Relaxed structures: ZnTe/MgS0.9375Se0.0625 on Zn0.5625Cd0.4375Se(001)

Each layer is strained to the substrate's lattice, and an alloy is one quasirandom cell.

Bulk MgS0.9375Se0.0625, strained in its (001) plane (MgS0.9375Se0.0625), relaxed in r2SCAN+rVV10:
{"group": "Pm", "cell": {"a": 8.276, "b": 8.276, "c": 10.752, "beta": 90.0}, "sites": [["Mg", "1a", 0.2496, 0, 0.3149], ["Mg", "1a", 0.2497, 0, 0.8108], ["Mg", "1a", 0.7502, 0, 0.8109], ["Mg", "1a", 0.7507, 0, 0.3149], ["Mg", "1b", 0.2427, 0.5, 0.8064], ["Mg", "1b", 0.2499, 0.5, 0.3141], ["Mg", "1b", 0.75, 0.5, 0.3141], ["Mg", "1b", 0.7573, 0.5, 0.8062], ["Mg", "2c", 0.5, 0.25, 0.5609], ["Mg", "2c", 0.5, 0.2425, 0.069], ["Mg", "2c", 0, 0.2495, 0.0637], ["Mg", "2c", 0, 0.2495, 0.5601], ["S", "1a", 0.0001, 0, 0.4376], ["S", "1a", 0.5, 0, 0.9371], ["S", "1a", 0.5001, 0, 0.4374], ["S", "1a", 0, 0, 0.9373], ["S", "1b", 0.5, 0.5, 0.4375], ["S", "1b", 0.9999, 0.5, 0.938], ["S", "1b", 0, 0.5, 0.4376], ["S", "2c", 0.2484, 0.249, 0.1906], ["S", "2c", 0.249, 0.2486, 0.6845], ["S", "2c", 0.751, 0.2485, 0.6844], ["S", "2c", 0.7516, 0.249, 0.1906], ["Se", "1b", 0.5001, 0.5, 0.9377]]}

A superlattice of the two layers (24 Mg, 23 S, 1 Se, 24 Te and 24 Zn atoms), relaxed in r2SCAN:
96
Lattice="8.276 0 0 0 8.276 0 0 0 35.2328" pbc="T T T"
Zn 0 4.146 0.774
Zn 4.138 4.141 0.764
Zn 0 8.268 0.774
Zn 4.138 8.273 0.764
Te 2.072 4.141 2.354
Te 6.204 4.141 2.354
Te 2.072 8.273 2.354
Te 6.204 8.273 2.354
Zn 2.07 2.069 3.937
Zn 6.206 2.069 3.937
Zn 2.071 6.207 3.941
Zn 6.205 6.207 3.941
Te 0 2.069 5.523
Te 4.138 2.069 5.525
Te 0 6.207 5.525
Te 4.138 6.207 5.529
Zn 0 0.001 7.116
Zn 4.138 0.001 7.118
Zn 0 4.137 7.116
Zn 4.138 4.137 7.118
Te 2.068 0 8.705
Te 6.208 0 8.705
Te 2.068 4.137 8.705
Te 6.208 4.137 8.705
Zn 2.068 2.069 10.298
Zn 6.208 2.069 10.298
Zn 2.069 6.207 10.297
Zn 6.207 6.207 10.297
Te 0 2.069 11.888
Te 4.138 2.069 11.886
Te 0 6.207 11.886
Te 4.138 6.207 11.886
Zn 0 0 13.48
Zn 4.138 0 13.479
Zn 0 4.138 13.48
Zn 4.138 4.138 13.479
Te 2.07 4.139 15.067
Te 6.206 4.139 15.067
Te 2.07 8.275 15.067
Te 6.206 8.275 15.067
Zn 2.068 2.069 16.657
Zn 6.208 2.069 16.657
Zn 2.078 6.207 16.664
Zn 6.198 6.207 16.664
Te 0 2.069 18.242
Te 4.138 2.069 18.24
Te 0 6.207 18.239
Te 4.138 6.207 18.25
Mg 4.138 0 20.031
Mg 0 4.14 20.027
Mg 4.138 4.138 20.031
Mg 0 8.274 20.027
S 2.07 4.14 21.376
S 6.206 4.14 21.376
S 2.07 8.273 21.376
S 6.206 8.273 21.376
Mg 2.074 2.069 22.711
Mg 6.202 2.069 22.711
Mg 2.071 6.207 22.719
Mg 6.205 6.207 22.719
S 0 2.069 24.019
S 4.138 2.069 24.045
S 0 6.207 24.044
S 4.138 6.207 24.051
Mg 0 0.013 25.36
Mg 4.138 0.001 25.387
Mg 0 4.125 25.36
Mg 4.138 4.136 25.387
S 2.057 0.014 26.701
S 6.22 0.014 26.701
S 2.057 4.124 26.701
S 6.22 4.124 26.701
Mg 2.007 6.207 28.011
Mg 6.269 6.207 28.011
Mg 2.064 2.069 28.066
Mg 6.212 2.069 28.066
S 0 2.069 29.406
S 4.138 2.069 29.4
S 0 6.207 29.413
Se 4.138 6.207 29.409
Mg 0 0.005 30.756
Mg 4.138 0.064 30.814
Mg 0 4.133 30.756
Mg 4.138 4.074 30.814
S 2.054 0.013 32.114
S 6.222 0.013 32.114
S 2.054 4.125 32.114
S 6.222 4.125 32.114
Mg 2.067 6.207 33.434
Mg 6.208 6.207 33.434
Mg 2.055 2.069 33.463
Mg 6.221 2.069 33.463
S 0 2.069 34.797
S 4.138 2.069 34.768
S 0 6.207 34.765
S 4.138 6.207 34.759
